Relaxed structures from a DFT study of interstitial F in a stack of orthorhombic Hf0.5Zr0.5O2 between TiN(111) electrodes with 5.6 more O per nm²

They can include metastable forms and reference structures, such as a clean host or a free molecule. Learned potentials proposed many of the starting structures, and made any amorphous part.

A periodic cell (FHf36N60O162Ti80Zr36), relaxed in r2SCAN:
375
Lattice="15.1531 0 0 0 10.5307 0 -0.4786 1.3889 25.1728" pbc="T T T"
Ti 1.697 2.502 0.011
Ti 4.653 2.577 -0.001
Ti 9.156 5.098 0.007
Ti 12.286 5.269 -0.001
Ti 1.686 7.797 0.026
Ti 10.725 7.844 0.014
Ti 3.139 10.395 0.031
Ti 9.177 10.372 0.021
Ti 3.191 5.154 0.053
N 13.759 0.864 1.046
N 12.246 3.481 0.985
N 10.743 6.042 1.042
N 1.659 0.795 1.124
N 4.665 0.808 1.092
N 7.688 0.794 1.099
N 10.713 0.791 1.081
N 3.166 3.421 1.136
N 9.183 3.403 1.149
N 0.17 3.458 1.061
N 6.187 3.461 1.088
N 1.636 6.053 1.103
N 4.669 6.105 1.11
N 7.69 6.071 1.099
N 13.772 6.109 1.107
N 0.118 8.723 1.06
N 3.161 8.684 1.149
N 6.193 8.733 1.077
N 9.217 8.683 1.141
N 12.261 8.743 1.074
Ti 10.732 4.319 2.238
Ti 13.771 4.334 2.23
Ti 0.118 1.677 2.265
Ti 3.15 1.687 2.3
Ti 6.194 1.682 2.261
Ti 9.196 1.665 2.254
Ti 12.267 1.728 2.262
Ti 1.648 4.321 2.271
Ti 4.683 4.341 2.266
Ti 7.683 4.308 2.346
Ti 0.112 6.958 2.283
Ti 3.175 6.965 2.314
Ti 6.157 6.971 2.251
Ti 9.246 6.956 2.251
Ti 12.274 6.985 2.284
Ti 1.649 9.594 2.274
Ti 4.671 9.581 2.279
Ti 7.698 9.56 2.337
Ti 10.727 9.587 2.275
Ti 13.754 9.62 2.256
N 4.652 2.542 3.528
N 1.629 2.567 3.518
N 10.75 2.561 3.514
N 13.77 2.587 3.502
N 0.123 5.208 3.507
N 3.164 5.209 3.531
N 6.183 5.206 3.529
N 9.222 5.196 3.527
N 12.251 5.212 3.503
N 1.632 7.835 3.523
N 4.683 7.832 3.548
N 10.742 7.838 3.526
N 7.706 7.865 3.533
N 13.773 7.851 3.51
N 0.116 10.474 3.509
N 3.16 10.46 3.537
N 6.185 10.458 3.547
N 9.21 10.465 3.547
N 12.249 10.489 3.511
N 7.697 2.558 3.556
Ti 6.026 3.343 4.69
Ti 9.368 3.354 4.69
Ti 0.13 3.467 4.719
Ti 10.704 6.07 4.748
Ti 7.712 6.275 4.667
Ti 0.122 8.739 4.744
Ti 1.623 0.819 4.788
Ti 4.69 0.753 4.79
Ti 10.71 0.806 4.779
Ti 13.764 0.821 4.761
Ti 7.707 0.853 4.801
Ti 3.112 3.467 4.759
Ti 12.277 3.479 4.786
Ti 4.728 6.039 4.787
Ti 1.631 6.084 4.779
Ti 13.767 6.088 4.771
Ti 3.145 8.708 4.774
Ti 6.156 8.717 4.822
Ti 9.244 8.732 4.805
Ti 12.282 8.715 4.762
F 7.677 4.383 5.503
N 13.784 4.343 5.946
N 1.634 4.351 5.911
N 12.257 6.981 5.942
N 1.637 9.609 5.925
N 10.745 9.627 5.944
N 13.762 9.613 5.946
N 6.151 1.625 6.002
N 0.135 1.68 5.954
N 3.147 1.702 5.965
N 9.19 1.731 6.017
N 12.251 1.737 5.967
N 4.708 4.337 5.975
N 10.706 4.348 5.969
N 0.13 6.943 5.958
N 6.181 6.903 5.997
N 9.235 6.942 5.973
N 3.171 6.984 5.961
N 7.71 9.543 6.048
N 4.633 9.565 5.959
Ti 1.631 2.638 7.041
Ti 13.828 2.606 7.045
Ti 4.617 2.653 7.014
Ti 3.148 5.22 7.023
Ti 12.221 5.228 7.013
Ti 1.635 7.88 7.037
Ti 10.769 7.89 7.022
Ti 13.799 7.873 7.045
Ti 12.213 10.5 7.025
Ti 10.736 2.598 7.075
Ti 0.16 5.15 7.065
Ti 7.69 7.668 7.132
Ti 4.668 7.873 7.082
Ti 6.143 10.333 7.136
Ti 0.138 10.429 7.059
Ti 3.138 10.452 7.051
Ti 9.251 10.517 7.103
Ti 6.246 5.203 7.248
Ti 9.311 5.263 7.197
Ti 7.562 2.262 7.291
N 7.816 4.108 7.823
O 10.784 0.847 8.296
O 1.613 0.869 8.298
O 3.115 3.526 8.275
O 12.446 3.558 8.28
O 1.618 6.143 8.297
O 10.744 6.181 8.278
O 3.111 8.73 8.276
O 12.324 8.791 8.296
O 7.619 0.587 8.494
O 13.979 0.806 8.527
O 5.831 2.816 8.501
O 0.034 3.43 8.516
O 4.613 5.9 8.492
O 13.995 6.064 8.527
O 6.321 8.632 8.524
O 9.376 8.574 8.502
O -0.014 8.701 8.532
O 7.479 6.341 8.678
O 4.546 10.921 8.671
O 9.885 3.304 8.845
Hf 0.494 1.759 9.783
Hf 13.477 4.419 9.805
Hf 0.48 7.019 9.784
Hf 13.472 9.669 9.783
Hf 8.173 4.206 9.867
Hf 5.886 6.828 9.91
Hf 8.006 9.444 9.854
Hf 5.755 1.513 10.003
Hf 3.32 4.538 10.04
Hf 10.592 7.207 10.043
Hf 3.317 9.799 10.028
Hf 10.643 1.908 10.077
O 12.089 5.78 10.612
O 1.87 3.139 10.664
O 1.834 8.393 10.671
O 12.137 11.032 10.67
O 7.312 2.531 10.766
O 6.654 5.128 10.848
O 9.283 5.75 10.754
O 1.916 5.846 10.842
O 4.595 8.391 10.811
O 12.027 8.502 10.822
O 9.32 11.011 10.784
O 4.596 3.091 10.881
O 12.066 3.232 10.872
O 1.926 11.129 10.859
O 7.157 7.88 11.044
O 6.73 10.476 10.998
O 14.545 3.179 11.139
O 14.505 8.438 11.147
O 14.604 11.068 11.139
O 14.585 5.822 11.17
O 9.429 8.589 11.182
O 4.433 5.904 11.262
O 9.517 3.261 11.408
O 4.414 11.142 11.373
Zr 3.057 2.081 12.141
Zr 10.883 4.674 12.104
Zr 3.073 7.347 12.109
Zr 10.864 9.98 12.084
Zr 13.078 1.881 12.16
Zr 0.91 4.526 12.179
Zr 13.055 7.187 12.167
Zr 0.913 9.787 12.169
O 10.686 6.804 12.296
Zr 8.418 1.651 12.38
Zr 5.482 4.347 12.43
Zr 8.47 7.014 12.437
Zr 5.486 9.556 12.463
O 6.872 3.08 13.386
O 11.832 3.172 13.413
O 12.427 5.614 13.378
O 7.083 5.738 13.395
O 2.131 5.828 13.44
O 11.924 8.522 13.427
O 12.306 10.961 13.434
O 1.64 3.037 13.46
O 1.647 8.306 13.46
O 6.909 8.364 13.507
O 7.036 10.986 13.483
O 2.117 11.079 13.455
O 4.303 2.64 13.745
O 4.339 7.893 13.706
O 9.625 10.494 13.691
O 9.683 5.178 13.794
O 14.203 2.418 13.903
O -0.179 5.037 13.944
O 14.209 7.68 13.891
O -0.23 10.336 13.891
O 9.182 2.51 14.1
O 4.727 5.221 14.118
O 9.219 7.843 14.145
O 4.702 10.464 14.134
Hf 10.903 1.583 14.608
Hf 10.951 6.85 14.571
Hf 0.723 1.536 14.72
Hf 5.822 1.6 14.735
Hf 3.032 4.219 14.665
Hf 8.105 4.206 14.693
Hf 13.263 4.161 14.672
Hf 0.728 6.806 14.709
Hf 5.865 6.871 14.742
Hf 3.02 9.472 14.674
Hf 13.26 9.478 14.696
Hf 8.112 9.523 14.757
O 11.854 2.947 15.905
O 12.206 5.589 15.851
O 11.855 8.218 15.903
O 12.199 10.85 15.929
O 1.752 2.935 15.968
O 6.781 2.989 15.973
O 2.107 5.575 15.976
O 7.153 5.61 15.954
O 1.755 8.195 15.977
O 6.802 8.251 16.027
O 2.09 10.831 15.988
O 7.134 10.89 16.003
O 9.825 1.055 16.383
O 4.115 3.698 16.425
O 9.854 6.346 16.353
O 14.253 8.941 16.448
O 4.12 8.955 16.42
O -0.295 1.019 16.462
O 4.786 1.11 16.521
O 9.142 3.725 16.459
O 14.229 3.67 16.465
O -0.277 6.294 16.461
O 4.803 6.382 16.505
O 9.148 9.015 16.508
Zr 10.831 4.582 17.149
Zr 8.194 1.943 17.234
Zr 13.195 1.919 17.213
Zr 8.237 7.192 17.25
Zr 13.212 7.2 17.183
Zr 10.829 9.842 17.222
Zr 3.118 1.945 17.288
Zr 0.734 4.554 17.261
Zr 5.755 4.583 17.259
Zr 3.129 7.204 17.277
Zr 0.73 9.823 17.298
Zr 5.755 9.835 17.272
O 12.198 5.842 18.41
O 11.825 3.21 18.456
O 7.138 5.892 18.519
O 11.856 8.473 18.465
O 7.15 11.147 18.534
O 12.192 11.118 18.525
O 1.757 3.251 18.576
O 6.809 3.261 18.561
O 2.088 5.873 18.564
O 1.777 8.513 18.582
O 6.796 8.524 18.596
O 2.076 11.154 18.584
O 14.249 2.523 18.938
O 9.783 5.194 18.863
O 14.252 7.833 18.931
O 9.193 2.542 18.971
O 4.146 2.58 19.029
O -0.31 5.185 18.976
O 4.723 5.197 18.992
O 4.16 7.845 19.016
O 9.211 7.822 18.972
O -0.3 10.439 19.034
O 9.807 10.442 18.97
O 4.727 10.464 19.002
Hf 13.159 4.263 19.687
Hf 10.899 6.898 19.711
Hf 0.701 1.667 19.818
Hf 5.819 1.663 19.765
Hf 10.845 1.658 19.761
Hf 3.09 4.292 19.835
Hf 8.207 4.299 19.777
Hf 0.698 6.917 19.766
Hf 5.822 6.927 19.773
Hf 3.125 9.545 19.838
Hf 8.177 9.541 19.796
Hf 13.167 9.52 19.756
O 12.174 5.6 20.922
O 11.839 2.978 21.029
O 11.813 8.251 21.022
O 7.106 5.58 21.067
O 7.114 10.856 21.071
O 12.196 10.927 21.125
O 1.697 2.979 21.165
O 6.762 2.986 21.168
O 2.07 5.624 21.159
O 6.796 8.218 21.206
O 1.68 8.252 21.17
O 2.121 10.874 21.169
O 14.207 3.638 21.335
O 9.709 6.248 21.272
O 9.225 3.622 21.425
O -0.348 6.346 21.406
O 4.727 6.291 21.408
O 14.157 8.967 21.421
O 9.732 11.525 21.391
O 4.756 11.563 21.422
O 4.118 3.648 21.54
O 4.127 8.882 21.545
O 9.214 8.885 21.469
O -0.314 11.547 21.519
Zr 8.195 1.933 22.229
Zr 10.816 9.817 22.217
Zr 3.151 1.924 22.261
Zr 13.267 2.062 22.329
Zr 10.841 4.677 22.276
Zr 3.127 7.113 22.303
Zr 8.228 7.094 22.274
Zr 0.6 9.797 22.257
Zr 0.46 4.695 22.351
Zr 5.688 4.682 22.374
Zr 5.693 9.92 22.375
Zr 13.259 7.248 22.5
O 11.697 6.261 23.298
O 14.047 5.472 23.599
O 11.818 3.198 23.721
O 7.013 5.827 23.744
O 11.825 8.775 23.72
O -0.312 3.017 23.81
O 9.546 5.32 23.769
O 4.204 5.721 23.846
O -0.272 8.401 23.802
O 7.16 11.022 23.757
O 5.7 3.199 23.889
O 1.43 5.713 23.898
O 2.688 8.289 23.947
O 5.701 8.484 23.913
O 1.201 10.917 23.917
O 10.203 10.905 23.946
O 4.201 10.975 23.853
O 13.29 11.161 23.873
O 8.641 2.87 23.98
O 2.703 2.983 23.959
O 8.7 8.203 23.967
Ti 13.364 4.013 25.067
Ti -0.377 6.637 25.085
Ti 5.677 6.611 25.147
Ti 13.288 9.232 25.094
Ti -0.315 11.899 25.134
Ti 5.705 11.881 25.141
Ti 11.76 11.883 25.139
Ti 10.177 3.925 25.153
Ti 7.21 3.972 25.154
Ti 4.165 9.247 25.166
Ti 7.253 9.23 25.154

A periodic cell (FHf36N60O162Ti80Zr36), relaxed in r2SCAN:
375
Lattice="15.1531 0 0 0 10.5307 0 -0.4786 1.3889 25.1728" pbc="T T T"
Ti 1.707 2.514 0.01
Ti 4.657 2.583 -0.001
Ti 9.168 5.111 0.015
Ti 12.283 5.268 0.004
Ti 1.67 7.784 0.023
Ti 10.731 7.836 0.015
Ti 3.15 10.397 0.029
Ti 9.163 10.356 0.013
Ti 3.179 5.147 0.052
N 13.76 0.861 1.038
N 12.236 3.478 0.989
N 1.65 0.792 1.115
N 4.66 0.817 1.087
N 7.685 0.803 1.103
N 10.717 0.797 1.066
N 3.171 3.419 1.146
N 9.182 3.416 1.145
N 0.166 3.454 1.06
N 6.183 3.469 1.084
N 10.734 6.035 1.054
N 1.637 6.051 1.108
N 4.668 6.09 1.112
N 7.688 6.058 1.095
N 13.765 6.111 1.111
N 0.117 8.723 1.06
N 3.15 8.681 1.137
N 6.19 8.719 1.081
N 9.211 8.665 1.144
N 12.263 8.739 1.069
Ti 9.238 1.682 2.244
Ti 12.275 1.726 2.241
Ti 13.769 4.336 2.234
Ti 0.111 1.682 2.264
Ti 3.136 1.685 2.294
Ti 6.153 1.703 2.251
Ti 1.645 4.317 2.272
Ti 4.681 4.312 2.291
Ti 7.681 4.288 2.336
Ti 10.72 4.302 2.262
Ti 6.189 6.947 2.261
Ti 9.201 6.936 2.263
Ti 0.109 6.952 2.288
Ti 3.181 6.963 2.318
Ti 12.261 6.983 2.301
Ti 1.646 9.588 2.268
Ti 4.667 9.599 2.256
Ti 7.697 9.572 2.341
Ti 10.731 9.601 2.25
Ti 13.753 9.615 2.251
N 1.631 2.568 3.522
N 4.674 2.556 3.542
N 7.699 2.595 3.535
N 10.735 2.57 3.514
N 13.767 2.584 3.494
N 0.113 5.202 3.507
N 3.154 5.191 3.537
N 9.21 5.194 3.544
N 12.244 5.21 3.513
N 1.622 7.828 3.516
N 4.652 7.809 3.533
N 10.751 7.82 3.525
N 13.768 7.848 3.518
N 0.118 10.475 3.508
N 3.163 10.47 3.53
N 6.178 10.463 3.52
N 9.215 10.461 3.529
N 12.25 10.485 3.499
N 6.182 5.191 3.553
N 7.696 7.819 3.554
Ti 10.709 0.808 4.74
Ti 7.701 1.002 4.665
Ti 0.117 3.468 4.735
Ti 6.022 8.601 4.688
Ti 9.363 8.606 4.691
Ti 0.127 8.734 4.729
Ti 1.628 0.82 4.774
Ti 4.727 0.772 4.787
Ti 13.759 0.827 4.758
Ti 3.147 3.437 4.775
Ti 6.155 3.444 4.823
Ti 12.274 3.447 4.754
Ti 9.239 3.468 4.807
Ti 4.684 6.011 4.791
Ti 1.619 6.077 4.789
Ti 7.704 6.116 4.802
Ti 10.701 6.06 4.785
Ti 13.763 6.073 4.779
Ti 3.098 8.725 4.756
Ti 12.278 8.737 4.79
F 7.673 9.643 5.494
N 12.253 1.714 5.934
N 1.63 4.336 5.921
N 10.741 4.352 5.949
N 1.634 9.617 5.912
N 13.782 9.61 5.943
N 6.178 1.629 6.003
N 0.125 1.675 5.958
N 3.166 1.713 5.957
N 9.229 1.674 5.967
N 4.632 4.294 5.965
N 13.756 4.336 5.951
N 0.131 6.942 5.955
N 6.149 6.883 6.003
N 3.141 6.965 5.966
N 9.188 6.991 6.021
N 12.248 6.994 5.973
N 4.702 9.598 5.972
N 10.705 9.608 5.962
N 7.705 4.265 6.051
Ti 1.636 2.613 7.034
Ti 10.765 2.611 7.017
Ti 13.792 2.602 7.045
Ti 3.127 5.185 7.046
Ti 12.201 5.224 7.031
Ti 1.623 7.9 7.045
Ti 4.618 7.914 7.01
Ti 3.145 10.484 7.023
Ti 12.221 10.492 7.008
Ti 7.68 2.382 7.138
Ti 4.659 2.597 7.082
Ti 6.145 5.063 7.131
Ti 0.137 5.16 7.063
Ti 9.244 5.247 7.104
Ti 10.738 7.861 7.08
Ti 13.828 7.868 7.051
Ti 0.157 10.411 7.063
Ti 9.319 10.525 7.184
Ti 7.563 7.53 7.292
Ti 6.242 10.447 7.26
N 7.832 9.373 7.81
O 1.618 0.875 8.295
O 10.747 0.894 8.268
O 3.108 3.468 8.275
O 12.311 3.502 8.326
O 1.611 6.131 8.304
O 10.777 6.117 8.307
O 3.11 8.79 8.272
O 12.443 8.828 8.267
O 4.615 0.627 8.507
O 13.984 0.802 8.514
O 6.314 3.342 8.516
O 9.381 3.309 8.523
O -0.01 3.433 8.515
O 7.606 5.845 8.477
O 13.987 6.072 8.537
O 5.823 8.128 8.495
O 0.025 8.702 8.528
O 7.504 1.052 8.72
O 4.538 5.677 8.652
O 9.886 8.566 8.845
Hf 0.484 1.765 9.776
Hf 13.467 4.423 9.791
Hf 0.491 7.026 9.792
Hf 13.477 9.683 9.796
Hf 5.896 1.577 9.92
Hf 8.022 4.183 9.874
Hf 8.178 9.542 9.859
Hf 10.631 1.986 10.007
Hf 3.307 4.548 10.025
Hf 5.738 6.802 9.986
Hf 3.327 9.812 10.033
Hf 10.613 7.173 10.087
O 12.101 11.083 10.621
O 1.833 3.138 10.665
O 9.255 5.701 10.742
O 12.127 5.766 10.66
O 7.312 7.814 10.732
O 1.87 8.413 10.665
O 4.585 3.129 10.799
O 12.057 8.513 10.846
O 1.927 11.125 10.838
O 9.355 11.092 10.784
O 12.028 3.255 10.863
O 6.683 5.218 10.946
O 1.915 5.87 10.862
O 4.606 8.382 10.886
O 6.716 10.456 10.929
O 7.149 2.664 11.051
O 14.512 3.187 11.129
O 14.536 8.442 11.149
O 14.596 11.081 11.142
O 14.594 5.822 11.165
O 4.446 0.644 11.26
O 9.476 3.272 11.254
O 4.401 5.893 11.36
O 9.448 8.646 11.363
Zr 13.061 1.905 12.148
Zr 3.071 2.09 12.104
Zr 10.861 4.672 12.12
Zr 3.063 7.358 12.144
Zr 10.885 10.004 12.077
Zr 0.909 4.526 12.178
Zr 13.079 7.182 12.173
Zr 0.918 9.803 12.17
O 10.644 6.765 12.307
Zr 8.424 7.016 12.347
Zr 8.45 1.689 12.438
Zr 5.516 4.282 12.425
Zr 5.463 9.643 12.46
O 11.844 3.181 13.412
O 12.423 5.624 13.379
O 7.115 5.738 13.439
O 2.137 5.828 13.446
O 6.889 8.36 13.357
O 11.908 8.517 13.421
O 12.323 10.966 13.423
O 2.115 11.095 13.446
O 1.654 3.042 13.455
O 6.887 3.103 13.527
O 1.637 8.316 13.463
O 7.027 11.005 13.453
O 4.326 2.63 13.701
O 4.32 7.919 13.744
O 9.629 10.522 13.693
O 9.73 5.131 13.841
O 14.208 2.43 13.887
O -0.178 5.047 13.944
O 14.21 7.683 13.896
O -0.226 10.338 13.893
O 9.221 2.546 14.104
O 4.742 5.198 14.1
O 9.163 7.806 14.137
O 4.696 10.502 14.145
Hf 10.927 1.585 14.616
Hf 10.918 6.856 14.557
Hf 0.723 1.548 14.711
Hf 3.043 4.218 14.655
Hf 13.264 4.176 14.673
Hf 0.732 6.807 14.716
Hf 5.858 6.857 14.709
Hf 3.019 9.485 14.681
Hf 8.099 9.501 14.7
Hf 13.257 9.473 14.69
Hf 5.837 1.628 14.765
Hf 8.125 4.241 14.753
O 11.865 2.956 15.904
O 12.207 5.604 15.852
O 11.845 8.225 15.898
O 12.204 10.851 15.922
O 1.756 2.941 15.965
O 6.797 2.989 16.04
O 2.112 5.574 15.972
O 7.145 5.624 15.985
O 1.758 8.202 15.976
O 6.788 8.265 15.956
O 2.091 10.844 15.988
O 7.148 10.89 15.977
O 9.844 1.07 16.388
O 4.129 3.69 16.406
O 9.844 6.346 16.362
O 14.252 8.945 16.443
O 4.113 8.972 16.434
O -0.291 1.026 16.46
O 4.795 1.119 16.536
O 9.153 3.726 16.501
O 14.235 3.675 16.463
O -0.274 6.299 16.462
O 4.799 6.382 16.488
O 9.138 9.026 16.471
Zr 13.201 1.92 17.214
Zr 10.847 4.593 17.154
Zr 8.221 7.209 17.227
Zr 13.206 7.206 17.172
Zr 10.82 9.839 17.209
Zr 8.212 1.936 17.256
Zr 3.115 1.95 17.287
Zr 0.738 4.558 17.258
Zr 5.757 4.581 17.273
Zr 3.137 7.208 17.273
Zr 0.73 9.827 17.294
Zr 5.759 9.847 17.255
O 12.206 5.848 18.411
O 11.83 3.211 18.457
O 7.149 5.899 18.526
O 11.854 8.475 18.459
O 7.147 11.146 18.528
O 12.193 11.114 18.519
O 1.76 3.252 18.572
O 6.811 3.268 18.592
O 2.091 5.877 18.561
O 1.778 8.518 18.58
O 6.799 8.523 18.564
O 2.079 11.156 18.583
O 14.252 2.525 18.938
O 9.804 5.188 18.88
O 14.253 7.834 18.925
O 9.194 2.538 18.998
O 4.149 2.586 19.025
O -0.304 5.184 18.976
O 4.722 5.202 18.993
O 4.162 7.844 19.017
O 9.212 7.827 18.951
O -0.3 10.441 19.03
O 9.799 10.445 18.957
O 4.734 10.465 19.001
Hf 13.163 4.268 19.686
Hf 10.896 6.902 19.705
Hf 13.168 9.517 19.75
Hf 0.703 1.666 19.816
Hf 5.822 1.667 19.766
Hf 10.854 1.653 19.759
Hf 3.089 4.294 19.835
Hf 8.217 4.307 19.783
Hf 0.699 6.922 19.761
Hf 5.826 6.928 19.771
Hf 3.131 9.547 19.832
Hf 8.174 9.538 19.787
O 12.178 5.604 20.923
O 11.839 2.98 21.027
O 11.816 8.251 21.02
O 7.111 5.581 21.071
O 7.117 10.857 21.066
O 12.2 10.925 21.121
O 1.698 2.981 21.16
O 6.76 2.987 21.186
O 2.074 5.626 21.16
O 6.802 8.22 21.19
O 1.683 8.252 21.169
O 2.123 10.875 21.167
O 14.208 3.638 21.334
O 9.711 6.254 21.272
O 9.225 3.628 21.439
O -0.345 6.347 21.402
O 4.735 6.29 21.41
O 14.16 8.965 21.417
O 9.741 11.524 21.391
O 4.757 11.566 21.421
O 4.117 3.65 21.539
O 4.129 8.882 21.543
O 9.216 8.885 21.46
O -0.311 11.547 21.517
Zr 8.202 1.933 22.226
Zr 10.817 9.814 22.215
Zr 3.152 1.926 22.257
Zr 13.268 2.062 22.323
Zr 0.462 4.693 22.349
Zr 10.846 4.679 22.273
Zr 3.133 7.115 22.301
Zr 8.228 7.093 22.275
Zr 0.603 9.796 22.252
Zr 5.695 4.677 22.37
Zr 5.691 9.925 22.374
Zr 13.261 7.243 22.495
O 11.703 6.252 23.304
O 14.052 5.47 23.591
O 11.822 3.205 23.716
O 7.002 5.829 23.744
O 11.825 8.763 23.721
O -0.317 3.013 23.807
O 9.54 5.333 23.767
O -0.279 8.4 23.803
O 4.197 10.969 23.845
O 7.164 11.019 23.754
O 5.699 3.202 23.892
O 1.431 5.711 23.898
O 4.2 5.726 23.852
O 2.684 8.285 23.948
O 5.696 8.481 23.91
O 1.194 10.911 23.921
O 10.203 10.897 23.944
O 13.284 11.163 23.87
O 8.637 2.868 23.981
O 2.701 2.983 23.956
O 8.701 8.207 23.966
Ti 13.363 4.018 25.061
Ti -0.381 6.627 25.088
Ti 7.243 9.241 25.148
Ti 13.289 9.228 25.097
Ti -0.321 11.903 25.128
Ti 5.707 11.863 25.132
Ti 11.757 11.875 25.139
Ti 10.155 3.934 25.151
Ti 7.213 3.953 25.161
Ti 5.672 6.617 25.152
Ti 4.155 9.24 25.163
